Relaxed structures: ScSH

In ScSH, every Sc atom was replaced by Al, In or La. Each began in the structure of ScSH, and the atoms and the lattice relaxed within its symmetry.

ScSH (P-6m2), relaxed in PBEsol (VASP):
{"group": "P-6m2", "cell": {"a": 3.466, "c": 3.463}, "sites": [["H", "1a", 0, 0, 0], ["S", "1d", "1/3", "2/3", 0.5], ["Sc", "1e", "2/3", "1/3", 0]]}

ScSH (P-6m2), relaxed in WC (GPAW):
{"group": "P-6m2", "cell": {"a": 3.464, "c": 3.465}, "sites": [["H", "1a", 0, 0, 0], ["S", "1d", "1/3", "2/3", 0.5], ["Sc", "1e", "2/3", "1/3", 0]]}

ScSH (P-6m2), relaxed in TM (VASP):
{"group": "P-6m2", "cell": {"a": 3.491, "c": 3.509}, "sites": [["H", "1a", 0, 0, 0], ["S", "1d", "1/3", "2/3", 0.5], ["Sc", "1e", "2/3", "1/3", 0]]}

ScSH (P-6m2), relaxed in HSEsol (VASP):
{"group": "P-6m2", "cell": {"a": 3.465, "c": 3.473}, "sites": [["H", "1a", 0, 0, 0], ["S", "1d", "1/3", "2/3", 0.5], ["Sc", "1e", "2/3", "1/3", 0]]}

AlSH (P-6m2), unstable to distortion according to a learned potential, relaxed in PBEsol (VASP):
{"group": "P-6m2", "cell": {"a": 3.315, "c": 3.448}, "sites": [["Al", "1e", "2/3", "1/3", 0], ["H", "1a", 0, 0, 0], ["S", "1d", "1/3", "2/3", 0.5]]}

AlSH (P-6m2), unstable to distortion according to a learned potential, relaxed in WC (GPAW):
{"group": "P-6m2", "cell": {"a": 3.321, "c": 3.456}, "sites": [["Al", "1e", "2/3", "1/3", 0], ["H", "1a", 0, 0, 0], ["S", "1d", "1/3", "2/3", 0.5]]}

AlSH (P-6m2), unstable to distortion according to a learned potential, relaxed in TM (VASP):
{"group": "P-6m2", "cell": {"a": 3.3, "c": 3.447}, "sites": [["Al", "1e", "2/3", "1/3", 0], ["H", "1a", 0, 0, 0], ["S", "1d", "1/3", "2/3", 0.5]]}

InSH (P-6m2), unstable to distortion according to a learned potential, relaxed in PBEsol (VASP):
{"group": "P-6m2", "cell": {"a": 3.621, "c": 3.772}, "sites": [["H", "1a", 0, 0, 0], ["In", "1e", "2/3", "1/3", 0], ["S", "1d", "1/3", "2/3", 0.5]]}

InSH (P-6m2), unstable to distortion according to a learned potential, relaxed in WC (GPAW):
{"group": "P-6m2", "cell": {"a": 3.618, "c": 3.772}, "sites": [["H", "1a", 0, 0, 0], ["In", "1e", "2/3", "1/3", 0], ["S", "1d", "1/3", "2/3", 0.5]]}

InSH (P-6m2), unstable to distortion according to a learned potential, relaxed in TM (VASP):
{"group": "P-6m2", "cell": {"a": 3.614, "c": 3.781}, "sites": [["H", "1a", 0, 0, 0], ["In", "1e", "2/3", "1/3", 0], ["S", "1d", "1/3", "2/3", 0.5]]}

LaSH (P-6m2), relaxed in WC (GPAW):
{"group": "P-6m2", "cell": {"a": 3.968, "c": 3.887}, "sites": [["H", "1a", 0, 0, 0], ["La", "1e", "2/3", "1/3", 0], ["S", "1d", "1/3", "2/3", 0.5]]}

LaSH (P-6m2), relaxed in HSEsol (VASP):
{"group": "P-6m2", "cell": {"a": 3.965, "c": 3.895}, "sites": [["H", "1a", 0, 0, 0], ["La", "1e", "2/3", "1/3", 0], ["S", "1d", "1/3", "2/3", 0.5]]}

InSH (P-6m2), held on the lattice of ScSH, relaxed in PBEsol (VASP):
{"group": "P-6m2", "cell": {"a": 3.466, "c": 3.464}, "sites": [["H", "1a", 0, 0, 0], ["In", "1e", "2/3", "1/3", 0], ["S", "1d", "1/3", "2/3", 0.5]]}

InSH (P-6m2), held on the lattice of ScSH, relaxed in WC (GPAW):
{"group": "P-6m2", "cell": {"a": 3.464, "c": 3.465}, "sites": [["H", "1a", 0, 0, 0], ["In", "1e", "2/3", "1/3", 0], ["S", "1d", "1/3", "2/3", 0.5]]}

InSH (P-6m2), held on the lattice of ScSH, relaxed in TM (VASP):
{"group": "P-6m2", "cell": {"a": 3.491, "c": 3.508}, "sites": [["H", "1a", 0, 0, 0], ["In", "1e", "2/3", "1/3", 0], ["S", "1d", "1/3", "2/3", 0.5]]}
